Relaxed structures from a DFT study of anatase TiO2; (112) film at -3% biaxial strain

They can include metastable forms, forms that only their symmetry keeps from distorting, and reference structures, such as a clean host or a free molecule. Many lattices were held, and may come from another functional. Learned potentials proposed many of the starting structures, and made any amorphous part.

A crystal, started in the anatase structure (TiO2), relaxed in PBEsol while clamped as a (112) film:
{"group": "C2/c", "cell": {"a": 5.442, "b": 5.171, "c": 5.306, "beta": 117.66}, "sites": [["O", "8f", 0.213, 0.1125, 0.167], ["Ti", "4e", 0, 0.1388, 0.75]]}

A crystal, started in the anatase structure (TiO2), relaxed in r2SCAN+rVV10 while clamped as a (112) film:
{"group": "C2/c", "cell": {"a": 5.448, "b": 5.178, "c": 5.297, "beta": 117.78}, "sites": [["O", "8f", 0.2124, 0.1142, 0.1684], ["Ti", "4e", 0, 0.1389, 0.75]]}

A crystal, started in the anatase structure (TiO2), relaxed in LDA while clamped as a (112) film:
{"group": "C2/c", "cell": {"a": 5.404, "b": 5.134, "c": 5.258, "beta": 117.64}, "sites": [["O", "8f", 0.2138, 0.1116, 0.1676], ["Ti", "4e", 0, 0.1392, 0.75]]}
